Relaxed crystal structures

Zr2Te4O11Br2 (P-1), relaxed in r2SCAN+rVV10:
{"group": "P-1", "cell": {"a": 7.818, "b": 9.486, "c": 10.542, "alpha": 112.05, "beta": 106.34, "gamma": 99.6}, "sites": [["Zr", "2i", 0.1137, 0.3891, 0.3799], ["Zr", "2i", 0.3746, 0.111, 0.1085], ["Te", "2i", 0.0211, 0.2692, 0.0084], ["Te", "2i", 0.2307, 0.0264, 0.7455], ["Te", "2i", 0.2464, 0.4998, 0.7812], ["Te", "2i", 0.4933, 0.7714, 0.4807], ["Br", "2i", 0.1035, 0.876, 0.367], ["Br", "2i", 0.3691, 0.617, 0.1127], ["O", "2i", 0.0642, 0.606, 0.8253], ["O", "2i", 0.0758, 0.8264, 0.6831], ["O", "2i", 0.104, 0.4884, 0.5956], ["O", "2i", 0.167, 0.9139, 0.0497], ["O", "2i", 0.1838, 0.1387, 0.9227], ["O", "2i", 0.1859, 0.2606, 0.179], ["O", "2i", 0.2977, 0.591, 0.4209], ["O", "2i", 0.3183, 0.3257, 0.5039], ["O", "2i", 0.4199, 0.012, 0.897], ["O", "2i", 0.4366, 0.6752, 0.8298], ["O", "2i", 0.4841, 0.1335, 0.3226]]}

LaTe2O5Cl (Amm2), relaxed in r2SCAN+rVV10:
{"group": "Amm2", "cell": {"a": 8.411, "b": 6.149, "c": 6.096}, "sites": [["La", "2a", 0, 0, 0], ["Cl", "2b", 0.5, 0, 0.793], ["O", "2a", 0, 0, 0.4108], ["Te", "4c", 0.2347, 0, 0.5125], ["O", "8f", 0.1723, 0.2252, 0.7029]]}

CaTe2O5 (Fmm2), relaxed in r2SCAN+rVV10:
{"group": "Fmm2", "cell": {"a": 12.571, "b": 6.069, "c": 6.085}, "sites": [["Ca", "4a", 0, 0, 0], ["O", "4a", 0, 0, 0.3969], ["Te", "8d", 0.1484, 0, 0.497], ["O", "16e", 0.1192, 0.2287, 0.6944]]}

Ta(TeO3)2Cl (R-3m), relaxed in r2SCAN+rVV10:
{"group": "R-3m", "cell": {"a": 5.486, "c": 19.711}, "sites": [["Ta", "3a", 0, 0, 0], ["Te", "6c", 0, 0, 0.2266], ["Cl", "3b", 0, 0, 0.5], ["O", "18h", 0.1662, 0.8338, 0.9419]]}

Ta(TeO3)2Cl (P-1), relaxed in r2SCAN+rVV10:
{"group": "P-1", "cell": {"a": 5.426, "b": 5.319, "c": 7.393, "alpha": 112.18, "beta": 90.58, "gamma": 119.26}, "sites": [["Ta", "1a", 0, 0, 0], ["Cl", "1f", 0.5, 0, 0.5], ["Te", "2i", 0.7718, 0.5369, 0.3079], ["O", "2i", 0.3935, 0.2121, 0.1586], ["O", "2i", 0.9297, 0.2811, 0.227], ["O", "2i", 0.8647, 0.6916, 0.1145]]}

Th2Te4O11Cl2 (P-1), relaxed in r2SCAN+rVV10:
{"group": "P-1", "cell": {"a": 8.087, "b": 9.545, "c": 10.578, "alpha": 110.04, "beta": 107.28, "gamma": 97.69}, "sites": [["Th", "2i", 0.129, 0.3716, 0.376], ["Th", "2i", 0.3699, 0.1227, 0.1138], ["Te", "2i", -0.015, 0.2825, -0.0122], ["Te", "2i", 0.2066, 0.0448, 0.7342], ["Te", "2i", 0.2494, 0.4859, 0.7786], ["Te", "2i", 0.4959, 0.7538, 0.4471], ["Cl", "2i", 0.1015, 0.8645, 0.3779], ["Cl", "2i", 0.3692, 0.6312, 0.1337], ["O", "2i", 0.0837, 0.6058, 0.8452], ["O", "2i", 0.0552, 0.8559, 0.6837], ["O", "2i", 0.0944, 0.4861, 0.6051], ["O", "2i", 0.1711, 0.9044, 0.0641], ["O", "2i", 0.1732, 0.1592, 0.9062], ["O", "2i", 0.1615, 0.27, 0.1481], ["O", "2i", 0.324, 0.5864, 0.4188], ["O", "2i", 0.3285, 0.3479, 0.5927], ["O", "2i", 0.4019, 0.0046, 0.8653], ["O", "2i", 0.4239, 0.6598, 0.8249], ["O", "2i", 0.3814, 0.207, 0.3546]]}

Ta(TeO3)2Cl (P-1), relaxed in r2SCAN+rVV10:
{"group": "P-1", "cell": {"a": 5.451, "b": 10.568, "c": 7.354, "alpha": 112.14, "beta": 91.64, "gamma": 119.79}, "sites": [["Ta", "2i", 0.0207, 0.2677, 0.0416], ["Cl", "2i", 0.4897, 0.2065, 0.4957], ["Te", "2i", 0.8131, 0.5522, 0.3106], ["Te", "2i", 0.7511, -0.0078, 0.2992], ["O", "2i", 0.4136, 0.386, 0.2249], ["O", "2i", 0.6245, 0.1589, 0.8764], ["O", "2i", 0.9417, 0.4109, 0.2642], ["O", "2i", 0.1105, 0.1432, 0.8126], ["O", "2i", 0.8847, 0.1052, 0.1383], ["O", "2i", 0.1685, 0.433, 0.9339]]}

ScTe2O5Cl (P-1), relaxed in r2SCAN+rVV10:
{"group": "P-1", "cell": {"a": 7.401, "b": 5.464, "c": 8.917, "alpha": 101.86, "beta": 77.48, "gamma": 69.63}, "sites": [["Sc", "2i", 0.7488, 1.0009, 0.0165], ["Te", "2i", 0.989, 0.7359, 0.2732], ["Te", "2i", 0.4931, 0.7497, 0.284], ["Cl", "2i", 0.7392, 0.5738, 0.498], ["O", "2i", 0.0291, 0.9185, 0.1207], ["O", "2i", 0.4474, 0.8941, 0.1158], ["O", "2i", 0.724, 0.8491, 0.2386], ["O", "2i", 0.6131, 0.3874, 0.1697], ["O", "2i", 0.8847, 0.6074, 0.8676]]}

Hf2Te4O11Cl2 (P-1), relaxed in r2SCAN+rVV10:
{"group": "P-1", "cell": {"a": 7.772, "b": 9.289, "c": 10.237, "alpha": 110.44, "beta": 107.48, "gamma": 98.9}, "sites": [["Hf", "2i", 0.1127, 0.3891, 0.3803], ["Hf", "2i", 0.375, 0.11, 0.1082], ["Te", "2i", 0.015, 0.27, 0.002], ["Te", "2i", 0.2211, 0.0267, 0.7361], ["Te", "2i", 0.256, 0.5001, 0.7902], ["Te", "2i", 0.484, 0.7706, 0.4708], ["Cl", "2i", 0.1022, 0.8817, 0.3706], ["Cl", "2i", 0.367, 0.609, 0.1079], ["O", "2i", 0.0686, 0.6057, 0.8299], ["O", "2i", 0.0712, 0.8254, 0.6767], ["O", "2i", 0.1084, 0.4904, 0.5987], ["O", "2i", 0.1731, 0.9124, 0.0551], ["O", "2i", 0.1781, 0.1375, 0.9182], ["O", "2i", 0.1845, 0.2593, 0.1787], ["O", "2i", 0.2905, 0.5906, 0.4139], ["O", "2i", 0.3232, 0.327, 0.5108], ["O", "2i", 0.4163, 0.0113, 0.8934], ["O", "2i", 0.4433, 0.6761, 0.8363], ["O", "2i", 0.489, 0.1332, 0.3282]]}

Zr2Te4O11Cl2 (P-1), relaxed in r2SCAN+rVV10:
{"group": "P-1", "cell": {"a": 16.029, "b": 5.386, "c": 8.56, "alpha": 99.85, "beta": 76.29, "gamma": 68.04}, "sites": [["Zr", "2i", 0.8827, 1.0068, 0.0096], ["Zr", "2i", 0.6166, -0.0136, 0.0013], ["Te", "2i", 0.7423, 0.786, 0.2715], ["Te", "2i", 0.9817, 0.7473, 0.2902], ["Te", "2i", 0.508, 0.7445, 0.2906], ["Te", "2i", 0.2435, 0.7578, 0.2998], ["Cl", "2i", 0.8795, 0.5312, 0.4988], ["Cl", "2i", 0.6137, 0.5331, 0.4991], ["O", "2i", 0.999, 0.9312, 0.1204], ["O", "2i", 0.8655, 0.843, 0.2323], ["O", "2i", 0.7475, 0.9394, 0.0827], ["O", "2i", 0.6213, 0.8079, 0.2184], ["O", "2i", 0.4936, 0.9009, 0.1087], ["O", "2i", 0.6686, 0.119, 0.7984], ["O", "2i", 0.8477, 0.1223, 0.805], ["O", "2i", 0.8088, 0.4107, 0.1558], ["O", "2i", 0.9485, 0.5999, 0.8599], ["O", "2i", 0.5561, 0.3825, 0.1628], ["O", "2i", 0.6909, 0.5992, 0.8467]]}

LaTe2O5Cl (P-1), relaxed in r2SCAN+rVV10:
{"group": "P-1", "cell": {"a": 7.914, "b": 8.235, "c": 10.094, "alpha": 101.2, "beta": 98.71, "gamma": 91.47}, "sites": [["La", "2i", 0.238, -0.0058, 0.9413], ["La", "2i", 0.2558, 0.5164, 0.0235], ["Te", "2i", 0.432, 0.2588, 0.2687], ["Te", "2i", 0.1809, 0.8877, 0.2774], ["Te", "2i", 0.9933, 0.4308, 0.278], ["Te", "2i", 0.6265, 0.6982, 0.2827], ["Cl", "2i", 0.8253, 0.0561, 0.3596], ["Cl", "2i", 0.3241, 0.5983, 0.4244], ["O", "2i", 0.4894, 0.1124, 0.1185], ["O", "2i", 0.0636, 0.9459, 0.1198], ["O", "2i", 0.2221, 0.2974, 0.1628], ["O", "2i", 0.3482, 0.7884, 0.1757], ["O", "2i", 0.0301, 0.573, 0.1564], ["O", "2i", 0.5303, 0.4931, 0.1661], ["O", "2i", 0.7023, 0.7473, 0.1266], ["O", "2i", 0.8385, 0.2989, 0.135], ["O", "2i", 0.3178, 0.094, 0.3503], ["O", "2i", 0.8289, 0.5877, 0.3507]]}
